Relaxed structures: amorphous Al67Si21B12 oxide

A learned potential made each cell by melting and quenching, and DFT then relaxed it at 0 K.

A cell of the glass, with its volume free (Al25B5O61Si8), relaxed in r2SCAN+rVV10:
99
Lattice="10.4793 0 0 0 10.4793 0 0 0 10.4793" pbc="T T T"
Al 5.141 5.798 0.166
B 1.372 5.312 0.319
O 6.505 6.995 0.319
B 8.308 9.83 0.295
O 10.393 5.743 0.479
O 1.02 8.369 0.454
O 4.698 9.183 0.511
Si 5.057 2.573 0.662
O 5.007 4.144 0.651
Al 9.079 4.546 0.712
Al 0.575 10.168 0.681
O 7.888 0.777 0.801
O 3.566 1.877 0.962
O 9.938 3.056 1.04
O 8.382 8.823 1.319
O 4.265 6.579 1.476
O 1.846 5.762 1.623
Al 0.543 7.017 1.669
Al 7.373 7.371 1.843
O 8.222 5.598 2.013
Al 4.466 8.323 1.989
O 10.079 0.391 2.082
O 5.773 2.205 2.144
O 2.083 10.159 2.149
Al 3.539 0.662 2.336
Si 10.006 2.082 2.316
Al 7.387 1.394 2.423
B 1.842 8.92 2.704
Al 3.159 5.993 2.76
O 0.515 8.472 2.828
O 6.002 7.932 2.871
O 2.865 8.016 2.851
O 0.911 2.516 3.05
Al 9.205 9.385 3.045
O 8.637 2.347 3.113
O 4.645 10.014 3.057
O 7.503 10.339 3.225
O 0.011 6.024 3.316
O 8.461 7.605 3.36
Al 4.821 3.183 3.509
O 3.971 4.676 3.538
Si 8.838 6.032 3.503
O 3.429 1.958 3.577
Al 6.129 9.441 3.772
Si 1.922 2.252 4.27
O 2.145 6.094 4.41
B 0.79 6.31 4.494
O 6.02 3.112 4.668
O 8.354 5.21 4.729
O 9.443 9.557 4.78
O 1.464 0.811 4.889
O 2.096 3.459 5.26
O 6.697 9.481 5.463
Al 2.875 4.94 5.633
O 0.162 6.679 5.593
Si 8.307 10.004 5.766
B 2.029 0.402 6.068
O 8.337 1.095 6.103
Al 5.736 3.601 6.271
O 2.398 9.579 6.257
O 4.5 5.025 6.389
Al 7.964 5.521 6.367
O 6.669 6.669 6.456
O 4.543 8.1 6.504
O 2.412 1.382 6.932
Al 6.518 8.367 6.87
O 5.011 2.273 7.039
O 7.178 4.125 7.116
O 8.256 9.053 7.194
O 1.962 5.34 7.258
Al 0.339 6.243 7.27
Si 3.552 9.133 7.332
Si 9.317 1.531 7.362
O 9.899 3.013 7.381
Al 5.062 6.453 7.427
O 10.285 0.253 7.561
O 9.254 5.515 7.58
Si 3.795 1.596 7.744
O 4.274 0.01 7.963
O 0.251 7.817 8.231
Al 8.554 3.849 8.264
Al 9.693 9.276 8.3
O 5.867 7.856 8.43
O 8.186 1.784 8.549
O 2.966 8.341 8.574
O 3.231 2.745 8.845
Al 2.797 4.762 8.807
O 4.436 5.626 8.963
Al 1.607 7.791 9.396
Al 7.165 1.053 9.691
O 1.921 6.12 9.706
O 7.227 9.709 9.743
O 5.675 1.825 9.901
O 8.074 4.28 9.859
Al 5.925 8.535 9.991
O 9.558 9.842 10.024
O 1.334 0.89 10.232
Al 2.21 2.311 10.269
O 1.8 4.018 10.315

A cell of the glass, with its volume free (Al26B4O61Si8), relaxed in r2SCAN+rVV10:
99
Lattice="10.6619 0 0 0 10.6619 0 0 0 10.6619" pbc="T T T"
O 8.626 9.914 0.067
Al 6.946 3.34 0.29
Al 4.592 8.854 0.382
O 6.146 5.012 0.474
O 7.429 1.554 0.562
Al 9.173 1.909 0.584
O 5.667 10.345 0.573
O 9.41 6.636 0.687
O 8.717 3.663 0.771
Al 8.63 8.298 0.772
Al 2.04 4.49 1.212
O 7.023 7.892 1.256
O 5.571 2.864 1.448
Al 0.373 7.15 1.379
Al 9.427 5.114 1.511
Al 5.331 1.101 1.625
Al 1.716 1.227 1.667
O 0.589 5.369 1.658
O 1.304 10.121 1.651
O 3.515 5.158 1.762
O 3.543 0.925 1.858
O 10.032 8.623 1.915
O 10.171 1.394 1.979
Al 5.077 4.511 2.008
O 4.367 8.228 2.099
O 1.839 3.007 2.352
Al 5.981 7.446 2.522
B 0.511 9.223 2.46
O 1.375 7.988 2.733
O 8.168 10.438 2.895
O 8.716 5.41 3.029
O 6.073 5.634 3.08
Si 9.492 0.572 3.271
Al 3.061 7.983 3.277
O 5.486 0.437 3.37
Al 3.73 0.252 3.496
O 0.089 10.146 3.677
Si 2.652 2.895 3.767
O 4.242 3.36 3.759
O 6.426 8.396 3.904
Si 7.488 5.311 4.028
Al 6.846 10.098 3.955
O 2.457 1.331 4.079
O 2.897 9.549 4.175
O 3.667 6.88 4.425
O 9.029 1.52 4.479
O 7.415 3.74 4.533
Al 1.325 9.996 4.983
O 10.038 3.71 5.109
O 2.322 3.705 5.193
O 7.504 6.367 5.22
Si 8.66 2.915 5.274
Al 4.248 3.921 5.436
O 0.895 6.122 5.36
Al 6.849 7.96 5.622
O 7.164 9.922 5.671
Al 0.742 4.457 5.753
Si 4.189 6.846 5.966
O 0.943 8.671 5.985
O 0.963 0.608 6.095
O 4.755 5.332 6.151
Si 1.379 7.218 6.405
O 5.289 7.907 6.369
O 3.177 1.117 6.746
O 8.121 2.64 6.759
O 4.858 2.806 6.759
B 1.798 1.141 6.943
O 2.888 7.068 6.921
O 7.856 8.145 7.206
Al 7.824 9.969 7.28
B 3.96 1.963 7.419
O 9.212 0.315 7.476
O 0.549 4.548 7.501
B 10.487 5.625 7.786
O 9.141 5.723 7.862
O 0.524 6.923 7.872
O 1.279 1.725 8.095
Al 8.065 1.822 8.279
Si 8.244 7.012 8.34
Al 5.314 3.548 8.413
O 7.001 0.294 8.587
Al 10.504 0.645 8.563
O 3.881 2.308 8.754
O 4.757 5.031 8.964
O 6.988 6.361 9.033
O 0.641 9.832 9.047
O 6.809 3.002 9.14
Al 0.188 8.137 9.159
O 9.143 7.94 9.299
O 9.488 1.79 9.501
Al 2.191 2.375 9.521
Si 5.647 6.02 9.881
O 3.338 9.626 10.219
O 1.959 3.83 10.311
O 4.91 7.344 10.279
Al 7.156 0.005 10.363
Al 1.707 9.794 10.543
O 1.577 1.128 10.578
O 1.109 7.948 10.622

A cell of the glass, with its volume free (Al25B5O61Si8), relaxed in r2SCAN+rVV10:
99
Lattice="10.2494 0 0 0 10.2494 0 0 0 10.2494" pbc="T T T"
O 5.272 9.98 0.023
Al 7.897 3.345 0.107
Si 1.582 7.829 0.12
O 5.036 2.382 0.19
O 9.503 4.15 0.17
O 8.264 6.428 0.495
Al 4.004 4.073 0.616
O 3.084 7.684 0.607
Al 0.834 3.331 0.765
O 2.599 3.02 1.096
O 0.794 8.76 1.218
B 5.747 9.728 1.268
Al 9.625 5.696 1.351
Al 5.791 2.315 1.836
O 7.486 2.886 1.776
O 5.303 4.105 1.836
O 5.702 8.542 1.838
O 6.352 0.575 1.905
O 0.916 4.847 1.869
Al 4.291 7.447 1.899
O 3.514 5.528 1.964
O 8.553 9.25 2
O 10.2 2.332 2.204
Si 9.916 8.565 2.342
Al 2.758 2.036 2.538
O 9.859 6.981 2.724
B 4.704 5.019 2.784
O 8.78 4.858 2.866
O 4.441 1.918 2.99
O 5.439 6.264 2.961
Al 7.517 10.132 3.035
O 1.975 0.605 3.089
Al 8.679 3.046 3.086
Al 2.193 4.94 3.092
O 3.579 8.461 3.26
Al 0.198 0.97 3.399
O 2.039 3.243 3.687
O 0.302 9.279 3.688
O 8.621 1.08 3.767
Al 2.11 9.242 3.85
Si 8.919 6.134 3.872
O 4.229 4.459 3.988
O 7.644 7.105 4.03
O 6.504 9.612 4.338
Si 6.223 6.393 4.433
Al 4.542 2.834 4.524
O 2.125 5.979 4.513
O 8.366 3.251 4.908
Al 4.439 8.721 4.869
O 6.686 4.968 4.962
O 0.384 1.612 5.069
O 6.126 2.588 5.081
O 9.703 5.894 5.213
Al 1.68 2.746 5.341
O 5.301 7.319 5.347
B 6.333 0.019 5.504
B 7.013 3.663 5.488
O 2.71 8.872 5.488
O 3.325 2.119 5.62
Al 8.903 1.737 5.678
O 4.97 -0.001 5.811
Si 2.157 5.671 6.076
O 7.5 0.342 6.289
O 1.595 4.13 6.443
O 9.033 8.366 6.441
Al 9.742 6.817 6.672
O 1.35 6.927 6.872
Al 3.795 1.03 6.951
O 7.091 3.651 6.964
O 3.477 5.437 7.049
O 9.44 2.077 7.297
Al 2.357 8.564 7.276
Si 8.118 9.327 7.328
O 2.285 0.158 7.44
O 6.252 5.823 7.701
B 6.79 4.56 7.877
O 3.944 7.984 7.917
O 9.173 5.916 8.033
O 6.869 8.64 8.019
O 4.89 0.37 8.195
Al 2.855 3.998 8.176
O 3.602 2.369 8.259
Al 4.584 6.296 8.317
O 9.098 10.018 8.405
Si 9.28 1.361 8.717
Al 5.309 8.847 8.826
O 1.484 8.722 8.984
Al 1.669 0.296 9.117
Al 0.052 5.214 9.115
O 1.382 4.08 9.167
O 7.033 4.451 9.289
O 3.961 4.892 9.341
Si 4.353 1.191 9.536
Al 7.139 6.353 9.454
O 0.43 1.455 9.598
O 8.034 1.851 9.568
O 5.557 7.17 9.666
O 2.971 0.643 10.185
O 0.639 6.514 10.192

A cell of the glass, with its volume free (Al26B4O61Si8), relaxed in r2SCAN+rVV10:
99
Lattice="10.245 0 0 0 10.245 0 0 0 10.245" pbc="T T T"
Si 2.594 9.209 0.141
O 0.244 2.815 0.247
Al 0.153 7.084 0.217
O 8.522 9 0.152
O 7.853 3.66 0.386
Al 6.415 2.671 0.497
Al 4.864 5.552 0.805
O 6.541 5.985 0.795
O 1.705 7.984 0.785
Al 1.911 1.935 0.923
Si 7.922 5.211 0.903
O 0.879 5.597 1.046
O 3.851 9.151 1.1
O 5.16 3.796 1.342
Al 4.964 0.24 1.433
O 3.697 1.588 1.569
Si 8.916 8.996 1.698
O 6.333 1.422 1.822
O 9.574 7.481 1.844
O 10.155 10.032 1.951
O 4.067 6.58 2.053
Al 2.563 7.516 2.312
Si 4.154 2.967 2.361
O 8.512 5.082 2.432
O 2.817 3.843 2.494
Al 10.191 5.817 2.65
O 1.311 1.808 2.654
O 7.817 9.58 2.76
Si 0.084 0.847 3.145
O 9.018 1.842 3.219
O 5.132 9.719 3.236
Al 7.295 1.279 3.347
O 2.518 8.957 3.336
O 1.506 6.567 3.429
O 6.774 7.251 3.353
O 0.237 4.205 3.455
Al 5.15 6.589 3.48
Al 1.677 3.3 3.681
O 4.71 2.48 3.82
O 5.107 4.932 3.833
O 7.117 3.05 3.927
Al 8.862 3.596 3.924
Al 6.672 8.981 4.037
Si 3.873 9.168 4.191
O 9.545 6.595 4.4
Si 5.686 3.61 4.512
O 0.353 0.253 4.584
O 4.457 7.714 4.625
Al 7.832 6.72 4.715
O 6.943 0.368 4.869
Si 0.851 6.652 4.95
O 2.208 2.799 5.221
O 7.154 5.303 5.388
Al 1.589 9.746 5.489
O 3.353 9.994 5.472
O 7.2 8.136 5.556
O 9.2 3.669 5.655
O 1.224 5.399 5.849
O 1.202 7.985 5.796
O 5.609 3.78 6.146
B 6.198 5.043 6.323
B 2.086 2.881 6.538
Al 7.358 0.43 6.611
B 8.868 2.981 6.748
O 8.418 1.731 6.785
O 5.797 5.991 7.209
O 1.289 9.849 7.229
O 1.141 2.35 7.324
O 3.017 3.77 7.305
Al 2.051 5.261 7.344
Al 7.09 7.768 7.3
O 8.406 6.603 7.471
O 2.843 6.801 7.483
O 5.922 0.746 7.64
O 8.022 9.326 7.617
Al 1.683 8.187 7.7
O 5.41 8.312 7.959
O 8.921 3.612 8.077
O 3.31 1.13 8.219
Al 4.504 6.773 8.16
Al 1.419 0.945 8.344
Al 9.222 5.374 8.305
Al 4.538 9.928 8.307
O 0.806 5.183 8.616
Al 3.738 2.785 8.683
O 9.92 0.812 8.933
O 0.289 8.044 8.884
O 3.049 8.849 8.856
Al 9.241 9.431 8.866
B 6.129 1.234 9
O 5.404 2.604 9.229
Al 9.032 2.317 9.445
O 4.148 5.755 9.517
O 7.416 1.512 9.569
O 5.367 0.256 9.851
O 2.614 3.233 10.013
O 8.968 5.888 10.035
Al 1.168 4.292 10.148
O 1.835 0.407 10.228

A cell of the glass, with its volume free (Al25B5O61Si8), relaxed in r2SCAN+rVV10:
99
Lattice="10.3303 0 0 0 10.3303 0 0 0 10.3303" pbc="T T T"
O 4.932 3.106 0.088
B 1.827 4.705 0.053
Al 0.439 9.671 0.141
Al 1.792 1.729 0.16
Si 6.552 2.482 0.438
O 8.064 1.673 0.463
O 3.207 4.672 0.465
O 6.486 5.676 0.545
Si 5.948 7.196 0.526
O 1.3 5.648 0.955
B 3.937 3.529 1.119
O 1.644 0.274 1.22
Al 10.071 6.45 1.222
O 4.447 7.173 1.181
O 6.894 8.27 1.196
B 7.462 5.057 1.258
O 2.979 2.397 1.354
O 7.448 3.727 1.353
Al 3.592 8.785 1.365
O 10.146 8.363 1.563
Al 8.414 9.004 1.615
Al 2.991 6.111 1.777
O 8.462 5.783 1.885
O 6.149 1.848 1.977
O 2.288 7.809 2.007
O 4.596 4.029 2.197
Al 7.986 1.82 2.373
Al 2.89 1.022 2.506
O 3.939 9.897 2.63
O 8.084 0.041 2.736
O 9.579 2.149 3.129
O 0.154 6.386 3.068
Al 0.883 7.972 3.051
Al 5.295 2.9 3.31
O 3.262 5.856 3.476
O 8.286 7.983 3.548
Al 8.82 6.343 3.57
O 4.062 1.701 3.73
O 1.632 0.779 3.76
O 7.001 2.886 4.011
Si 0.439 1.866 4.138
Al 7.63 9.446 4.162
Al 4.565 0.06 4.273
B 4.112 5.468 4.396
O 1.188 3.193 4.628
O 4.771 4.228 4.618
O 0.798 8.632 4.592
O 5.947 9.35 4.576
O 8.233 5.219 4.688
Si 7.641 3.834 5.147
O 3.397 9.348 5.282
Al 1.628 9.949 5.266
O 0.132 0.931 5.535
O 4.467 6.292 5.499
O 7.918 10.276 5.736
O 5.312 1.082 5.766
O 8.698 2.918 6.019
Al 2.088 3.051 6.072
Al 4.067 7.915 6.063
Al 8.95 1.187 6.377
Al 4.871 4.431 6.391
Al 6.23 10.002 6.441
O 2.93 1.476 6.473
O 6.721 4.161 6.517
O 2.908 4.51 6.473
B 4.414 1.452 6.814
O 5.656 8.251 6.83
O 1.447 9.673 7.145
O 4.735 2.775 7.388
O 2.778 7.405 7.368
O 1.034 2.664 7.483
O 0.143 7.169 7.527
O 4.684 0.257 7.727
Al 7.959 3.365 7.739
Al 2.983 5.658 7.786
O 7.864 6.927 7.778
Al 1.778 1.009 7.937
Si 1.368 8.202 7.921
O 8.437 1.579 8.034
O 9.327 4.664 8.083
O 4.667 5.216 8.097
Si 6.684 8 8.091
O 7.199 9.555 8.162
Si 9.283 6.381 8.355
Al 0.524 3.868 8.597
Al 5.213 3.728 8.833
O 1.719 5.179 8.898
O 3.108 1.399 9.215
O 6.91 3.429 9.15
Si 4.501 0.464 9.349
O 0.683 0.828 9.339
O 5.763 7.527 9.287
Al 7.884 0.487 9.417
O 1.339 8.484 9.482
O 6.009 1.03 9.76
O 9.43 6.498 9.916
O 1.067 3.411 10.226
O 4.097 9.54 10.216
O 8.947 9.686 10.306

A cell of the glass, with its volume free (Al26B4O61Si8), relaxed in r2SCAN+rVV10:
99
Lattice="10.4858 0 0 0 10.4858 0 0 0 10.4858" pbc="T T T"
O 3.933 1.635 0.117
O 7.815 3.931 0.094
O 0.124 4.226 0.111
O 7.129 6.584 0.24
O 3.312 6.012 0.334
Al 7.283 8.227 0.582
B 10.283 8.245 0.791
O 8.522 0.761 0.86
O 8.989 8.567 1.147
B 0.22 5.005 1.174
Al 7.824 5.345 1.155
O 5.29 3.377 1.418
O 9.485 5.603 1.712
Al 4.166 1.947 1.831
O 1.223 5.528 1.991
Al 3.124 6.132 2.049
O 0.595 8.072 1.994
Si 8.981 1.241 2.314
O 5.016 6.413 2.32
O 6.766 8.547 2.287
O 0.006 1.727 2.377
O 4.984 0.651 2.679
Al 5.246 4.694 2.705
O 7.13 4.893 2.732
O 2.055 10.218 2.684
O 2.735 2.365 2.816
O 8.021 2.475 2.799
O 2.929 7.66 2.901
Al 8.402 8.944 2.861
Al 10.378 6.529 2.963
Si 1.76 8.722 3.053
Al 1.412 1.245 3.225
O 3.525 4.771 3.181
Al 5.542 7.738 3.341
O 8.701 0.044 3.356
Si 7.356 3.583 3.7
O 9.184 7.675 3.7
B 5.007 0.138 3.909
O 5.738 3.361 3.979
Al 2.549 3.692 4.127
O 4.965 9.223 4.264
O 0.778 3.78 4.363
O 0.258 6.167 4.637
O 1.147 8.607 4.591
O 6.306 6.877 4.692
O 1.13 1.295 5.005
O 5.034 0.813 5.116
O 8.008 3.79 5.147
B 0.754 5.004 5.287
O 3.253 2.64 5.405
Al 9.992 7.798 5.369
Al 4.981 2.81 5.493
O 2.169 5.12 5.627
Al 0.176 2.702 5.704
O 9.207 9.366 5.799
O 9.185 1.627 6.142
O 8.642 6.831 6.148
Si 6.996 6.998 6.115
Al 4.641 9.606 6.124
O 4.739 4.568 6.191
O 3.549 7.649 6.238
Al 2.025 8.54 6.171
O 10.313 4.484 6.317
Al 2.447 1.374 6.352
O 2.873 10.107 6.35
Al 3.462 5.873 6.512
Al 7.856 2.738 6.55
O 6.182 2.354 6.749
Si 9.303 0.073 6.786
O 6.405 8.372 6.779
O 0.597 7.805 6.973
Al 8.86 5.297 7.1
O 6.875 5.775 7.224
O 1.075 2.295 7.285
O 5.286 10.388 7.684
O 0.087 0.044 7.827
Al 5.519 4.796 7.759
O 8.048 0.129 7.865
O 8.345 3.745 7.853
O 3.574 1.805 7.983
Al 6.686 9.464 8.099
Al 5.377 1.663 8.229
O 4.142 5.787 8.262
Si 0.416 1.472 8.561
O 1.775 6.07 8.587
Al 0.339 6.984 8.595
O 9.524 5.761 8.674
O 5.445 3.539 8.927
O 9.515 2.017 9.207
Al 9.246 3.96 9.444
Si 2.971 5.414 9.403
Si 2.955 2.221 9.477
O 2.737 3.805 9.508
O 6.563 1.535 9.601
Al 8.084 0.678 9.709
O 1.565 1.388 9.659
O 7.158 9.37 9.765
O 0.209 7.987 10.05
Al 6.244 3.1 10.415
